Relaxed structures from a DFT study of interstitial H in amorphous In-Ga-Zn oxide (In:Ga:Zn = 1:2:1)

They can include metastable forms and reference structures, such as a clean host or a free molecule. Learned potentials proposed many of the starting structures, and made any amorphous part.

A periodic cell (Ga36HIn18O99Zn18, charge +1), relaxed in HSE06:
172
Lattice="12.8631 0 0 0 12.8631 0 0 0 12.8631" pbc="T T T"
Ga 9.646 11.464 0.01
O 5.296 12.395 0.142
In 4.095 1.245 0.234
Ga 1.998 6.015 0.173
O 3.603 5.073 0.318
O 9.836 5.084 0.382
O 2.084 7.851 0.434
In 3.168 9.708 0.362
O 12.572 9.813 0.356
O 7.156 9.876 0.356
O 12.001 7.18 0.539
O 6.78 5.033 0.559
O 8.309 7.397 0.657
Zn 0.311 1.863 0.8
O 12.053 3.832 0.791
O 2.249 2.235 0.99
Ga 10.277 3.018 1.01
Ga 0.481 8.412 1.21
Ga 6.645 3.26 1.263
In 6.311 8.271 1.263
O 4.83 2.832 1.391
O 0.252 12.617 1.383
O 8.418 2.517 1.461
Ga 3.072 3.771 1.63
In 10.24 6.921 1.704
O 1.591 5.114 1.766
Ga 5.099 11.645 1.805
O 9.813 11.938 1.819
O 11.368 1.691 1.913
O 4.792 9.793 1.89
O 2.043 10.285 2.016
O 3.516 12.752 1.951
Ga 12.772 4.626 2.309
Ga 1.771 12.052 2.303
Ga 11.502 12.571 2.45
O 10.334 8.752 2.734
O 6.318 12.332 2.932
O 6.147 7.287 3.026
O 0.433 8.295 3.008
O 11.611 5.826 3.089
Zn 3.031 1.394 3.341
O 6.676 3.724 3.285
O 8.948 6.387 3.265
In 8.289 11.785 3.285
Zn 7.128 5.664 3.414
Zn 8.353 2.438 3.487
O 3.24 3.403 3.488
O 12.172 11.108 3.549
O 0.217 3.348 3.59
O 10.025 3.49 3.625
Ga 11.811 9.336 3.617
O 1.547 0.273 3.736
Zn 2.08 9.218 3.697
Ga 11.533 2.36 3.845
Zn 8.781 8.376 3.793
O 7.37 9.789 3.82
O 11.301 0.545 4.126
O 3.485 8.001 4.139
In 5.3 9.002 4.075
Ga 9.983 5.222 4.325
O 8.377 0.771 4.377
In 5.056 3.341 4.58
Zn 12.745 6.704 4.571
Zn 1.749 3.995 4.682
Zn 5.411 12.4 4.667
O 4.389 1.235 4.828
O 4.362 10.769 4.849
O 9.438 11.089 4.97
Zn 0.702 12.046 4.983
O 1.566 5.875 5.092
O 12.084 8.459 5.237
O 1.68 10.255 5.298
O 8.234 5.171 5.35
O 4.507 5.362 5.44
Ga 3.184 6.704 5.354
Ga 10.766 12.23 5.43
O 11.073 5.749 5.709
O 11.642 2.609 5.813
O 9.003 8.286 5.804
In 7.824 10.078 5.915
O 6.24 8.315 5.993
O 6.79 12.014 6.034
O 1.964 2.636 6.135
Ga 8.092 0.626 6.231
H 10.967 2.014 6.191
Ga 3.128 10.913 6.307
Ga 3.366 1.402 6.439
O 7.245 2.32 6.399
O 12.256 11.76 6.391
In 7.659 6.81 6.487
Zn 0.213 9.799 6.519
Zn 10.761 7.887 6.569
O 2.35 12.655 6.55
O 4.694 3.029 6.699
O 9.999 0.502 6.769
Ga 0.324 2.62 6.929
Zn 8.102 3.955 6.872
O 3.435 7.598 7.045
Ga 4.768 4.828 7.198
Ga 11.107 4.969 7.386
O 6.53 5.228 7.621
O 4.498 10.672 7.601
In 5.156 8.745 7.685
O 4.561 0.695 7.842
Ga 6.013 1.928 7.766
O 12.7 4.146 7.792
O 11.791 9.152 7.763
O 0.141 1.109 7.899
O 7.183 10.17 7.928
O 1.69 10.484 7.95
Ga 6.047 11.797 7.937
O 9.653 3.995 7.991
O 7.297 0.422 8.093
Ga 1.159 12.344 8.087
Ga 11.326 0.285 8.162
O 10.955 6.634 8.209
O 8.268 7.047 8.437
O 3.712 5.285 8.603
Ga 2.79 6.891 8.637
O 1.054 6.495 8.86
Zn 12.472 7.693 9.022
O 9.65 11.476 8.986
Ga 11.327 10.327 9.115
O 12.342 11.875 9.089
O 5.664 2.865 9.283
Ga 8.467 10.08 9.255
Zn 8.754 0.331 9.396
O 5.581 7.682 9.399
O 10.553 1.304 9.494
O 2.284 12.68 9.55
In 6.869 6.031 9.613
Ga 9.719 7.188 9.575
O 9.938 9.045 9.648
Ga 4.085 0.22 9.684
In 0.664 4.606 9.701
O 2.097 3.177 9.796
O 5.562 12.012 9.815
Zn 3.923 3.699 9.862
O 3.045 8.242 9.948
In 9.8 3.272 9.976
In 1.87 10.028 9.953
O 12.683 9.375 10.241
O 8.132 1.921 10.364
O 11.615 4.095 10.492
Zn 1.768 1.499 10.65
Ga 6.725 3.19 10.746
O 7.411 9.773 10.672
O 8.111 4.543 10.761
O 11.092 6.943 10.844
O 5.457 4.795 10.863
Ga 4.704 8.292 10.873
O 8.271 7.086 11.047
O 3.796 1.426 11.069
Zn 11.345 1.008 11.258
O 0.943 5.512 11.665
O 4.555 9.879 11.694
In 6.308 11.217 11.686
O 0.343 1.008 11.816
In 11.483 8.719 11.848
O 2.002 10.847 11.827
O 11.098 12.062 11.94
In 11.745 5.355 12.138
Ga 8.216 8.768 12.083
O 10.006 2.201 12.201
O 8.225 12.456 12.16
Ga 8.285 1.433 12.265
O 6.644 2.339 12.408
Ga 8.301 5.746 12.439
O 5.28 7.341 12.404
O 9.768 9.674 12.433
In 0.208 11.696 12.357
Ga 5.222 5.507 12.531

A periodic cell (Ga36HIn18O99Zn18, charge -1), relaxed in r2SCAN:
172
Lattice="12.8631 0 0 0 12.8631 0 0 0 12.8631" pbc="T T T"
O 10.319 6.811 -0.001
Ga 9.605 11.499 0.023
In 3.973 1.151 0.143
O 5.246 12.387 0.08
Ga 1.766 5.98 0.437
O 12.442 9.609 0.437
In 3.205 9.667 0.392
O 3.484 5.063 0.499
O 7.04 10.011 0.458
Zn 0.421 1.485 0.636
O 7.849 7.457 0.576
O 2.272 7.804 0.615
O 2.217 2.099 0.918
O 12.754 6.787 0.854
Ga 10.255 2.658 0.958
O 11.375 4.161 0.999
O 6.51 5.004 0.983
In 6.078 8.317 1.235
O 4.812 2.647 1.348
Ga 6.644 3.147 1.287
Ga 0.668 8.467 1.339
O 0.258 12.382 1.282
O 11.563 1.525 1.576
O 8.501 2.54 1.622
Ga 3.037 3.63 1.628
O 1.429 4.731 1.849
Ga 5.124 11.64 1.751
O 9.81 11.991 1.808
O 3.48 12.629 1.942
In 10.805 6.968 1.965
O 4.71 9.81 1.96
O 1.949 10.127 2.058
Ga 1.745 11.926 2.274
Ga 12.59 4.356 2.415
Ga 11.521 12.638 2.413
Zn 7.132 5.595 2.86
O 10.289 8.735 2.87
O 6.283 12.342 2.913
O 9.035 6.208 3.039
O 6.375 7.401 3.088
O 0.332 8.316 3.146
In 8.269 11.74 3.241
Zn 3.09 1.272 3.345
O 6.703 3.618 3.321
O 11.704 5.707 3.329
O 3.246 3.289 3.493
O 1.503 0.255 3.636
Zn 8.394 2.443 3.609
Zn 8.523 8.192 3.585
O 12.109 11.191 3.616
O 0.089 3.229 3.839
Zn 2.05 9.16 3.806
Ga 11.736 9.419 3.753
O 7.332 9.827 3.806
O 11.137 0.636 4.06
O 3.497 7.947 4.106
In 5.299 9.012 4.128
O 10.04 3.37 4.173
O 8.291 0.699 4.351
Ga 9.942 5.221 4.398
Ga 11.524 2.343 4.598
In 5.092 3.313 4.597
Zn 1.756 3.967 4.651
Zn 12.776 6.721 4.71
Zn 5.401 12.327 4.656
O 4.407 1.164 4.851
O 4.29 10.742 4.884
O 9.502 10.987 4.883
Zn 0.757 12.113 4.999
O 1.598 5.849 5.131
O 1.615 10.27 5.316
O 8.289 5.205 5.38
Ga 3.219 6.68 5.375
O 12.066 8.53 5.375
Ga 10.728 12.231 5.355
O 4.52 5.34 5.46
O 11.112 5.801 5.741
O 8.99 8.223 5.66
In 7.89 10.032 5.893
O 6.229 8.338 5.998
O 6.77 11.916 6.015
Ga 8.04 0.585 6.188
O 2.09 2.675 6.154
O 11.916 2.044 6.383
O 7.251 2.322 6.374
Ga 3.08 10.862 6.367
O 12.276 11.983 6.355
Ga 3.395 1.369 6.454
In 7.642 6.812 6.472
Zn 10.681 7.903 6.582
Zn 0.154 9.864 6.608
O 2.323 12.638 6.556
O 4.739 3.02 6.708
O 9.826 0.272 6.784
Zn 8.171 3.926 6.816
O 3.461 7.644 7.025
Ga 0.605 2.689 7.196
Ga 4.801 4.817 7.229
Ga 11.16 4.983 7.381
O 6.563 5.264 7.616
O 4.474 10.663 7.65
In 5.218 8.751 7.741
Ga 11.528 0.659 7.765
Ga 6.018 1.929 7.771
O 12.802 4.272 7.807
O 4.535 0.68 7.853
O 9.747 3.948 7.875
O 11.738 9.243 7.912
O 7.178 10.118 7.949
O 1.644 10.43 7.921
Ga 6.063 11.753 7.918
O 7.235 0.406 8.031
Ga 1.167 12.323 8.131
O 10.895 6.657 8.159
O 0.604 1.278 8.356
O 8.257 7.338 8.411
O 3.729 5.315 8.617
Ga 2.819 6.935 8.617
O 1.077 6.586 8.858
O 12.247 12.088 8.89
Zn 12.472 7.749 8.955
Zn 8.9 0.317 9.086
O 9.538 11.372 9.115
Ga 11.285 10.534 9.217
O 10.636 1.386 9.273
O 5.595 2.852 9.278
Ga 8.437 9.901 9.312
O 5.541 7.603 9.434
In 6.964 6.08 9.604
Ga 9.788 7.201 9.582
O 2.375 12.356 9.599
Ga 4.104 0.176 9.673
O 2.102 3.237 9.719
In 0.673 4.706 9.762
O 5.597 11.99 9.801
In 9.804 3.265 9.882
Zn 3.918 3.738 9.945
O 3.043 8.303 9.92
O 9.992 9.038 9.868
In 1.976 10.157 9.992
O 8.113 1.803 10.176
O 8.066 4.434 10.247
Zn 1.639 1.491 10.372
O 11.568 4.18 10.528
O 12.643 9.921 10.488
O 11.54 7.056 10.597
Ga 6.736 3.214 10.667
O 7.322 9.608 10.712
Ga 4.656 8.221 10.905
Zn 11.383 0.879 10.999
O 3.707 1.419 10.97
O 5.439 4.725 11.016
O 8.45 6.998 10.975
O 0.356 0.832 11.628
O 1.026 5.328 11.744
O 4.574 9.843 11.687
In 6.297 11.199 11.65
In 11.33 8.691 11.829
O 11.012 12.038 11.861
Ga 8.272 1.319 11.976
O 2.046 10.815 11.968
O 9.979 2.084 12.062
In 11.824 5.475 12.155
Ga 8.125 8.851 12.221
In 0.094 11.438 12.229
O 8.142 12.381 12.152
O 6.805 2.395 12.368
O 5.105 7.279 12.448
Ga 8.624 6.028 12.582
O 9.688 9.694 12.592
Ga 5.134 5.434 12.692
H 8.857 4.535 12.771

A periodic cell (Ga36HIn18O99Zn18, charge -1), relaxed in HSE06:
172
Lattice="12.8631 0 0 0 12.8631 0 0 0 12.8631" pbc="T T T"
O 10.309 6.809 0.01
Ga 9.597 11.509 0.029
In 3.985 1.146 0.143
O 5.259 12.39 0.081
Ga 1.756 5.968 0.439
In 3.187 9.649 0.383
O 12.446 9.588 0.414
O 3.473 5.051 0.492
O 7.819 7.459 0.541
O 7.024 10.01 0.452
Zn 0.424 1.469 0.634
O 2.253 7.793 0.611
O 2.227 2.084 0.914
O 12.737 6.768 0.879
Ga 10.249 2.656 0.964
O 11.365 4.16 1.002
O 6.484 5.002 0.992
In 6.058 8.32 1.215
O 4.817 2.639 1.337
Ga 6.643 3.154 1.286
Ga 0.651 8.447 1.332
O 0.253 12.372 1.282
O 11.557 1.519 1.574
O 8.497 2.566 1.634
Ga 3.032 3.619 1.617
Ga 5.129 11.627 1.74
O 1.419 4.714 1.839
O 9.795 11.99 1.818
O 4.699 9.808 1.938
O 3.488 12.622 1.925
In 10.786 6.955 1.969
O 1.952 10.133 2.042
Ga 1.754 11.928 2.255
Ga 12.579 4.365 2.414
Ga 11.511 12.639 2.414
Zn 7.118 5.617 2.842
O 10.312 8.725 2.868
O 6.288 12.313 2.909
O 9.024 6.225 3.064
O 6.34 7.416 3.058
O 0.347 8.325 3.141
Zn 3.102 1.26 3.334
O 6.683 3.628 3.335
O 11.688 5.708 3.33
In 8.269 11.755 3.261
O 3.243 3.284 3.48
O 1.517 0.239 3.625
Zn 8.383 2.458 3.619
Zn 8.553 8.214 3.609
O 12.093 11.192 3.61
Ga 11.756 9.416 3.744
O 0.073 3.239 3.839
Zn 2.07 9.167 3.789
O 7.341 9.824 3.822
O 11.135 0.639 4.063
O 3.51 7.956 4.125
In 5.312 9.007 4.127
O 10.036 3.375 4.195
O 8.272 0.711 4.362
Ga 9.941 5.226 4.414
Ga 11.518 2.345 4.602
In 5.068 3.323 4.586
Zn 1.752 3.959 4.644
Zn 12.775 6.718 4.709
Zn 5.414 12.328 4.656
O 4.408 1.168 4.848
O 4.311 10.734 4.879
O 9.483 11.015 4.898
Zn 0.763 12.097 4.983
O 1.602 5.849 5.118
O 1.635 10.27 5.31
O 8.307 5.221 5.41
Ga 3.218 6.677 5.372
O 12.075 8.534 5.367
Ga 10.733 12.236 5.359
O 4.504 5.329 5.457
O 11.124 5.801 5.748
O 8.993 8.242 5.681
In 7.889 10.04 5.897
O 6.231 8.33 6.005
O 6.778 11.919 6.024
Ga 8.047 0.584 6.2
O 2.1 2.679 6.165
O 12.282 11.968 6.336
O 11.93 2.035 6.382
O 7.286 2.313 6.433
Ga 3.095 10.867 6.352
Ga 3.403 1.369 6.45
In 7.649 6.824 6.476
Zn 10.696 7.913 6.585
Zn 0.161 9.873 6.601
O 2.338 12.635 6.553
O 4.765 3.02 6.693
O 9.835 0.277 6.792
Zn 8.179 3.938 6.838
O 3.461 7.623 7.032
Ga 0.61 2.687 7.198
Ga 4.808 4.812 7.22
Ga 11.173 4.99 7.389
O 6.556 5.282 7.613
O 4.492 10.646 7.629
In 5.205 8.733 7.732
Ga 11.537 0.669 7.773
Ga 6.023 1.919 7.786
O 12.804 4.261 7.824
O 4.528 0.694 7.861
O 9.768 3.952 7.884
O 11.757 9.234 7.914
O 7.202 10.117 7.946
O 1.652 10.432 7.918
Ga 6.076 11.732 7.924
O 7.228 0.386 8.048
Ga 1.179 12.323 8.12
O 10.902 6.659 8.166
O 0.619 1.277 8.351
O 8.263 7.314 8.403
O 3.738 5.312 8.607
Ga 2.814 6.922 8.62
O 1.08 6.568 8.885
O 12.255 12.087 8.857
Zn 12.469 7.733 8.972
Zn 8.915 0.329 9.073
O 9.559 11.381 9.123
Ga 11.296 10.537 9.196
O 10.651 1.395 9.283
O 5.598 2.849 9.287
Ga 8.447 9.929 9.32
O 5.55 7.619 9.435
In 6.968 6.089 9.591
Ga 9.784 7.211 9.573
O 2.375 12.341 9.591
Ga 4.101 0.158 9.667
O 2.099 3.247 9.771
In 0.663 4.694 9.781
O 9.99 9.043 9.849
O 5.582 11.965 9.798
In 9.808 3.272 9.877
Zn 3.923 3.751 9.937
O 3.041 8.306 9.907
In 1.957 10.152 9.98
O 8.128 1.819 10.171
O 8.065 4.441 10.223
Zn 1.652 1.477 10.382
O 11.552 4.198 10.54
O 12.631 9.934 10.482
O 11.521 7.072 10.613
Ga 6.742 3.231 10.666
O 7.334 9.633 10.714
Ga 4.645 8.22 10.9
Zn 11.374 0.881 11.023
O 3.704 1.378 10.979
O 5.445 4.734 11.019
O 8.453 7.001 10.955
O 0.355 0.82 11.629
O 0.999 5.343 11.75
O 4.571 9.83 11.701
In 6.285 11.197 11.651
In 11.312 8.713 11.814
O 11.018 12.039 11.89
Ga 8.268 1.322 11.963
O 2.027 10.783 11.953
O 9.972 2.078 12.075
O 8.14 12.388 12.149
In 11.812 5.487 12.163
Ga 8.115 8.868 12.223
In 0.093 11.429 12.235
O 6.82 2.411 12.362
O 5.076 7.276 12.447
Ga 8.621 6.045 12.557
O 9.68 9.704 12.586
Ga 5.122 5.434 12.691
H 8.815 4.544 12.754

A periodic cell (Ga36HIn18O99Zn18, charge -1), relaxed in r2SCAN:
172
Lattice="12.8631 0 0 0 12.8631 0 0 0 12.8631" pbc="T T T"
O 5.317 12.472 0.128
In 3.954 1.207 0.171
O 9.836 5.227 0.341
O 6.81 5.054 0.446
Ga 1.961 5.987 0.352
In 3.173 9.66 0.424
O 12.548 9.822 0.357
O 7.244 10.008 0.427
O 3.611 5.126 0.456
O 12.006 7.206 0.56
O 2.069 7.823 0.557
Zn 0.304 1.761 0.716
O 8.233 7.45 0.687
O 2.196 2.24 0.94
O 11.942 3.784 0.88
Ga 10.276 2.785 0.983
O 4.833 2.782 1.217
In 6.271 8.396 1.216
Ga 6.686 3.303 1.264
Ga 0.449 8.449 1.261
O 0.334 12.553 1.346
O 11.384 1.438 1.583
O 8.511 2.694 1.697
Ga 3.125 3.701 1.653
In 10.242 6.91 1.719
Ga 5.124 11.718 1.789
O 9.839 11.882 1.8
O 1.524 4.98 1.875
O 4.785 9.869 1.908
O 3.506 12.736 1.96
O 2.007 10.212 2.075
Ga 1.778 11.991 2.334
Ga 12.693 4.459 2.437
Ga 11.529 12.618 2.421
O 10.298 8.753 2.751
O 6.315 4.168 2.937
O 6.082 7.426 2.973
O 6.348 12.315 2.963
O 11.537 5.742 3.111
Zn 7.08 5.824 3.122
O 0.343 8.278 3.059
In 8.321 11.634 3.241
O 8.923 6.371 3.286
Zn 3.054 1.337 3.407
O 3.285 3.311 3.502
O 12.177 11.144 3.529
Zn 8.41 2.271 3.633
O 1.537 0.269 3.725
Ga 11.74 9.385 3.668
Zn 8.746 8.342 3.798
Zn 1.991 9.184 3.762
O 7.362 9.768 3.835
O 0.136 3.317 3.858
O 11.333 0.613 4.12
O 10.036 3.328 4.137
O 3.43 8 4.135
In 5.246 9.032 4.086
H 6.758 2.161 4.166
Ga 9.936 5.181 4.396
O 8.621 0.517 4.457
In 5.241 3.236 4.493
Ga 11.574 2.376 4.587
Zn 12.696 6.686 4.581
Zn 1.835 3.992 4.707
Zn 5.4 12.35 4.679
O 4.35 1.114 4.886
O 4.297 10.754 4.887
O 9.575 10.885 4.931
Zn 0.605 12.151 4.978
O 1.543 5.872 5.092
O 12.061 8.486 5.281
O 1.584 10.333 5.268
O 8.276 5.129 5.414
O 4.473 5.353 5.439
Ga 3.173 6.69 5.356
Ga 10.6 12.325 5.393
O 11.143 5.726 5.701
O 8.983 8.232 5.798
In 7.867 10.052 5.939
O 6.231 8.311 5.977
O 6.775 11.941 6.036
O 2.119 2.726 6.224
Ga 8.041 0.554 6.256
Ga 3.051 10.906 6.338
O 11.887 2.135 6.407
O 12.198 12.083 6.402
Ga 3.406 1.388 6.486
In 7.623 6.764 6.481
Zn 0.173 9.873 6.522
O 7.414 2.277 6.604
Zn 10.721 7.996 6.602
O 2.319 12.668 6.597
O 4.837 2.993 6.67
O 9.804 0.281 6.906
Zn 8.248 3.924 6.902
O 3.402 7.663 7.018
Ga 0.594 2.732 7.216
Ga 4.78 4.791 7.164
Ga 11.216 5.069 7.416
O 6.533 5.226 7.636
O 4.465 10.676 7.631
In 5.154 8.745 7.676
O 11.685 9.364 7.746
Ga 11.578 0.663 7.786
Ga 6.041 1.909 7.836
O 12.853 4.339 7.831
O 4.514 0.72 7.926
O 1.656 10.43 7.882
O 7.181 10.111 7.966
Ga 6.035 11.724 7.986
O 7.198 0.333 8.137
O 9.749 4.155 8.051
Ga 1.186 12.333 8.142
O 11.053 6.769 8.174
O 0.599 1.303 8.368
O 8.326 7.06 8.423
O 3.706 5.318 8.558
Ga 2.827 6.955 8.631
O 1.081 6.686 8.973
Zn 12.511 7.919 8.957
O 12.305 12.073 8.98
Zn 8.936 0.387 9.06
Ga 11.275 10.542 9.138
O 9.568 11.441 9.185
O 10.673 1.419 9.287
O 5.648 2.868 9.331
Ga 8.442 10.007 9.337
O 5.607 7.67 9.387
In 6.911 6.042 9.6
Ga 9.78 7.191 9.572
O 2.347 12.347 9.628
Ga 4.076 0.152 9.718
O 9.97 9.038 9.709
O 2.112 3.308 9.806
In 0.695 4.781 9.797
Zn 3.942 3.755 9.871
O 3.14 8.342 9.912
O 5.539 11.934 9.861
In 9.868 3.304 9.975
In 1.978 10.132 9.952
O 8.158 1.92 10.164
O 12.696 9.563 10.22
Zn 1.643 1.552 10.412
O 11.688 4.102 10.547
Ga 6.763 3.231 10.739
O 8.135 4.56 10.709
O 7.327 9.662 10.716
O 11.176 6.922 10.816
O 5.432 4.814 10.873
Ga 4.785 8.35 10.866
Zn 11.409 0.9 11.003
O 3.679 1.412 10.995
O 8.322 7.111 11.042
O 0.362 0.958 11.7
In 6.347 11.239 11.717
O 0.955 5.519 11.793
In 11.517 8.723 11.794
O 4.615 9.884 11.787
O 11.11 12.025 11.834
O 2.049 10.796 11.916
Ga 8.326 1.337 11.967
O 9.99 2.175 12.078
Ga 8.24 8.781 12.132
O 8.244 12.395 12.113
In 11.74 5.349 12.219
In 0.232 11.671 12.318
O 6.844 2.369 12.397
Ga 8.298 5.799 12.412
O 5.269 7.365 12.404
Ga 5.196 5.526 12.55
O 9.803 9.656 12.45
Ga 9.692 11.454 12.852

A periodic cell (Ga36HIn18O99Zn18, charge -1), relaxed in HSE06:
172
Lattice="12.8631 0 0 0 12.8631 0 0 0 12.8631" pbc="T T T"
O 5.321 12.469 0.123
In 3.98 1.211 0.17
O 9.825 5.297 0.324
O 3.598 5.12 0.448
O 6.797 5.064 0.433
Ga 1.948 5.975 0.351
In 3.154 9.653 0.413
O 12.552 9.807 0.353
O 7.213 10.007 0.411
O 11.983 7.212 0.56
O 2.06 7.811 0.558
Zn 0.328 1.717 0.715
O 8.195 7.468 0.682
O 2.212 2.226 0.926
O 11.889 3.805 0.889
Ga 10.286 2.744 0.984
O 4.841 2.794 1.2
Ga 6.697 3.312 1.249
In 6.237 8.403 1.187
Ga 0.436 8.426 1.25
O 0.33 12.525 1.349
O 11.414 1.427 1.586
Ga 3.12 3.691 1.64
O 8.523 2.693 1.683
In 10.234 6.91 1.73
Ga 5.125 11.707 1.777
O 9.827 11.887 1.81
O 1.508 4.956 1.861
O 4.77 9.868 1.888
O 3.516 12.741 1.948
O 2.026 10.227 2.068
Ga 1.795 12 2.32
Ga 12.672 4.454 2.433
Ga 11.523 12.611 2.434
O 10.317 8.741 2.761
O 6.375 4.152 2.937
O 6.071 7.445 2.945
O 0.359 8.292 3.048
O 6.342 12.295 2.956
Zn 7.074 5.848 3.068
O 11.539 5.751 3.116
O 8.922 6.38 3.295
In 8.315 11.666 3.261
Zn 3.068 1.323 3.415
O 3.294 3.307 3.487
Zn 8.398 2.314 3.627
O 12.149 11.146 3.561
O 1.535 0.265 3.712
Zn 2.018 9.184 3.744
Ga 11.763 9.375 3.666
Zn 8.763 8.362 3.812
O 0.119 3.315 3.853
O 7.367 9.778 3.852
O 11.292 0.62 4.119
O 10.035 3.345 4.148
In 5.264 9.03 4.085
H 6.714 2.188 4.246
O 3.453 8.002 4.151
O 8.557 0.559 4.44
Ga 9.939 5.195 4.409
In 5.231 3.258 4.488
Ga 11.561 2.376 4.591
Zn 12.7 6.672 4.593
Zn 1.829 3.976 4.695
Zn 5.412 12.351 4.681
O 4.342 1.106 4.896
O 4.317 10.744 4.885
O 9.546 10.925 4.942
Zn 0.639 12.127 4.982
O 1.559 5.864 5.078
Ga 3.182 6.679 5.348
O 12.078 8.48 5.279
O 1.607 10.324 5.267
O 8.303 5.16 5.446
O 4.474 5.336 5.432
Ga 10.635 12.31 5.405
O 11.16 5.717 5.709
O 8.988 8.256 5.815
In 7.864 10.064 5.94
O 6.234 8.303 5.985
O 6.784 11.948 6.045
Ga 8.047 0.563 6.246
O 2.118 2.721 6.228
Ga 3.072 10.909 6.33
O 11.895 2.129 6.402
O 12.219 12.095 6.401
Ga 3.412 1.39 6.491
In 7.638 6.783 6.493
Zn 0.212 9.834 6.531
Zn 10.734 8.004 6.609
O 2.332 12.659 6.597
O 7.434 2.274 6.652
O 4.846 2.993 6.672
O 9.811 0.283 6.893
Zn 8.249 3.934 6.909
O 3.403 7.638 7.02
Ga 0.593 2.727 7.215
Ga 4.789 4.788 7.16
Ga 11.22 5.067 7.425
O 6.527 5.251 7.638
O 4.487 10.661 7.613
In 5.142 8.728 7.665
Ga 11.591 0.664 7.787
Ga 6.041 1.902 7.849
O 11.714 9.346 7.753
O 4.503 0.733 7.938
O 12.846 4.321 7.852
O 1.671 10.424 7.881
O 7.204 10.116 7.959
Ga 6.053 11.708 7.99
O 9.761 4.145 8.053
Ga 1.193 12.326 8.135
O 7.191 0.325 8.15
O 11.035 6.762 8.178
O 0.607 1.296 8.358
O 8.321 7.052 8.431
O 3.707 5.313 8.546
Ga 2.811 6.939 8.627
Zn 8.948 0.394 9.033
O 1.076 6.658 8.991
Zn 12.488 7.883 9.009
O 12.315 12.065 8.962
Ga 11.289 10.536 9.123
O 9.591 11.446 9.176
O 10.685 1.418 9.287
O 5.652 2.869 9.341
Ga 8.454 10.028 9.336
O 5.603 7.69 9.387
In 6.901 6.057 9.597
Ga 9.769 7.206 9.576
O 2.349 12.326 9.621
Ga 4.072 0.131 9.713
O 9.969 9.047 9.695
In 0.684 4.761 9.818
O 2.112 3.314 9.86
Zn 3.944 3.766 9.859
O 3.121 8.335 9.901
In 1.956 10.121 9.945
O 5.53 11.913 9.855
In 9.871 3.302 9.965
O 8.173 1.937 10.159
O 12.685 9.566 10.23
Zn 1.662 1.535 10.43
O 11.662 4.127 10.552
Ga 6.776 3.249 10.73
O 8.133 4.58 10.696
O 7.345 9.692 10.714
O 11.186 6.955 10.805
O 5.436 4.832 10.864
Ga 4.754 8.345 10.86
Zn 11.404 0.888 11.013
O 3.677 1.369 11.006
O 8.315 7.13 11.038
O 0.364 0.932 11.701
In 6.334 11.235 11.71
O 0.925 5.518 11.805
In 11.498 8.74 11.801
O 4.601 9.873 11.789
O 2.026 10.769 11.904
O 11.111 12.019 11.856
Ga 8.322 1.339 11.953
O 9.991 2.154 12.082
Ga 8.228 8.797 12.133
O 8.237 12.402 12.116
In 11.716 5.367 12.218
In 0.225 11.654 12.325
O 6.855 2.385 12.384
Ga 8.28 5.829 12.406
O 5.236 7.361 12.396
Ga 5.181 5.525 12.54
O 9.791 9.666 12.457
Ga 9.681 11.464 12.86
